Relaxed crystal structures

NaLaMgTeO6 (P21/m), relaxed in r2SCAN:
{"group": "P2_1/m", "cell": {"a": 5.568, "b": 5.542, "c": 7.861, "beta": 90.29}, "sites": [["Na", "2e", 0.2363, 0.25, 0.4994], ["La", "2e", 0.2452, 0.25, 0.0013], ["Mg", "2e", 0.7484, 0.25, 0.2684], ["Te", "2e", 0.7445, 0.25, 0.7433], ["O", "2e", 0.6688, 0.25, 0.5132], ["O", "2e", 0.8073, 0.25, 0.993], ["O", "4f", 0.0163, 0.505, 0.2667], ["O", "4f", 0.4952, 0.509, 0.2007]]}

BaLaMgTaO6 (P21/m), relaxed in r2SCAN:
{"group": "P2_1/m", "cell": {"a": 5.713, "b": 5.686, "c": 8.078, "beta": 89.96}, "sites": [["Ba", "2e", 0.2426, 0.25, 0.5009], ["La", "2e", 0.2475, 0.25, 0.0005], ["Mg", "2e", 0.7504, 0.25, 0.2458], ["Ta", "2e", 0.7535, 0.25, 0.7531], ["O", "2e", 0.7086, 0.25, 0.5117], ["O", "2e", 0.8214, 0.25, 0.9972], ["O", "4f", 0.0077, 0.5035, 0.2607], ["O", "4f", 0.4948, 0.5064, 0.2013]]}

RaMgAcTaO6 (P21/m), relaxed in r2SCAN:
{"group": "P2_1/m", "cell": {"a": 5.782, "b": 5.776, "c": 8.193, "beta": 89.98}, "sites": [["Ra", "2e", 0.2476, 0.25, 0.5001], ["Ac", "2e", 0.2456, 0.25, 0], ["Mg", "2e", 0.7499, 0.25, 0.2467], ["Ta", "2e", 0.7505, 0.25, 0.7537], ["O", "2e", 0.7385, 0.25, 0.5129], ["O", "2e", 0.7742, 0.25, 0.9975], ["O", "4f", 0.0069, 0.506, 0.2404], ["O", "4f", 0.4936, 0.5068, 0.2227]]}

RaMgAcTaO6 (R-3m), relaxed in r2SCAN:
{"group": "R-3m", "cell": {"a": 5.792, "c": 28.153}, "sites": [["Ra", "6c", 0, 0, 0.1266], ["Ac", "6c", 0, 0, 0.3774], ["Mg", "6c", 0, 0, 0.2499], ["Ta", "3a", 0, 0, 0], ["Ta", "3b", 0, 0, 0.5], ["O", "18h", 0.834, 0.166, 0.0387], ["O", "18h", 0.8423, 0.1577, 0.5432]]}

BaLaMgSbO6 (P21/m), relaxed in r2SCAN:
{"group": "P2_1/m", "cell": {"a": 5.712, "b": 5.683, "c": 8.047, "beta": 89.91}, "sites": [["Ba", "2e", 0.2421, 0.25, 0.5003], ["La", "2e", 0.2418, 0.25, 0.0004], ["Mg", "2e", 0.7487, 0.25, 0.2492], ["Sb", "2e", 0.75, 0.25, 0.7551], ["O", "2e", 0.714, 0.25, 0.5108], ["O", "2e", 0.8075, 0.25, 0.9982], ["O", "4f", 0.0066, 0.5037, 0.2537], ["O", "4f", 0.4941, 0.5058, 0.2063]]}

RaMgAcTaO6 (P42/mmc), relaxed in r2SCAN:
{"group": "P4_2/mmc", "cell": {"a": 5.795, "c": 8.118}, "sites": [["Ac", "2e", 0, 0, 0.25], ["Ra", "2f", 0.5, 0.5, 0.25], ["Ta", "2c", 0, 0.5, 0], ["Mg", "2d", 0, 0.5, 0.5], ["O", "8q", 0.2328, 0.2459, 0], ["O", "4i", 0, 0.5, 0.2442]]}
